Relaxed crystal structures

MgCd2ZnO4 (Imma), relaxed in HSE06:
{"group": "Imma", "cell": {"a": 6.329, "b": 6.343, "c": 8.974}, "sites": [["Mg", "4c", 0.25, 0.25, 0.25], ["Cd", "4a", 0, 0, 0], ["Cd", "4d", 0.25, 0.25, 0.75], ["Zn", "4b", 0, 0, 0.5], ["O", "8h", 0, 0.0198, 0.2573], ["O", "8i", 0.2325, 0.25, 0.4898]]}

Ba3Zn2Sc2As2O5 (I4/mmm), relaxed in HSE06:
{"group": "I4/mmm", "cell": {"a": 4.181, "c": 28.543}, "sites": [["Ba", "2b", 0, 0, 0.5], ["Ba", "4e", 0, 0, 0.3623], ["Sc", "4e", 0, 0, 0.0691], ["Zn", "4d", 0, 0.5, 0.25], ["As", "4e", 0, 0, 0.1974], ["O", "8g", 0, 0.5, 0.0786], ["O", "2a", 0, 0, 0]]}

NdZnSbO (P4/nmm), relaxed in HSE06:
{"group": "P4/nmm", "origin": 2, "cell": {"a": 4.175, "c": 9.582}, "sites": [["Nd", "2c", 0.25, 0.25, 0.1156], ["Zn", "2b", 0.75, 0.25, 0.5], ["Sb", "2c", 0.25, 0.25, 0.682], ["O", "2a", 0.75, 0.25, 0]]}

Nd2MgZnSb2O2 (P-4m2), relaxed in HSE06:
{"group": "P-4m2", "cell": {"a": 4.221, "c": 9.61}, "sites": [["Nd", "2g", 0, 0.5, 0.1128], ["Mg", "1c", 0.5, 0.5, 0.5], ["Zn", "1d", 0, 0, 0.5], ["Sb", "2g", 0, 0.5, 0.6871], ["O", "1a", 0, 0, 0], ["O", "1b", 0.5, 0.5, 0]]}

NdZnAsO (R-3m), relaxed in HSE06:
{"group": "R-3m", "cell": {"a": 4.057, "c": 31.728}, "sites": [["Nd", "6c", 0, 0, 0.3795], ["Zn", "6c", 0, 0, 0.1957], ["As", "6c", 0, 0, 0.1126], ["O", "6c", 0, 0, 0.3058]]}

YZnAsO (R-3m), relaxed in HSE06:
{"group": "R-3m", "cell": {"a": 3.958, "c": 30.919}, "sites": [["Y", "6c", 0, 0, 0.3777], ["Zn", "6c", 0, 0, 0.1955], ["As", "6c", 0, 0, 0.1102], ["O", "6c", 0, 0, 0.3063]]}

SmZnAsO (R-3m), relaxed in HSE06:
{"group": "R-3m", "cell": {"a": 4.018, "c": 31.389}, "sites": [["Sm", "6c", 0, 0, 0.3789], ["Zn", "6c", 0, 0, 0.1956], ["As", "6c", 0, 0, 0.1117], ["O", "6c", 0, 0, 0.306]]}

SmZnAsO (R-3m), relaxed in HSEsol:
{"group": "R-3m", "cell": {"a": 3.978, "c": 31.066}, "sites": [["Sm", "6c", 0, 0, 0.3791], ["Zn", "6c", 0, 0, 0.1954], ["As", "6c", 0, 0, 0.1117], ["O", "6c", 0, 0, 0.3058]]}

SmZnAsO (P4/nmm), relaxed in HSE06:
{"group": "P4/nmm", "origin": 2, "cell": {"a": 4.007, "c": 8.984}, "sites": [["Sm", "2c", 0.25, 0.25, 0.3741], ["Zn", "2a", 0.75, 0.25, 0], ["As", "2c", 0.25, 0.25, 0.823], ["O", "2b", 0.75, 0.25, 0.5]]}

SmZnAsO (R-3m), relaxed in HSE06:
{"group": "R-3m", "cell": {"a": 3.986, "c": 32.196}, "sites": [["Sm", "6c", 0, 0, 0.2886], ["Zn", "6c", 0, 0, 0.192], ["As", "6c", 0, 0, 0.1114], ["O", "6c", 0, 0, 0.3608]]}
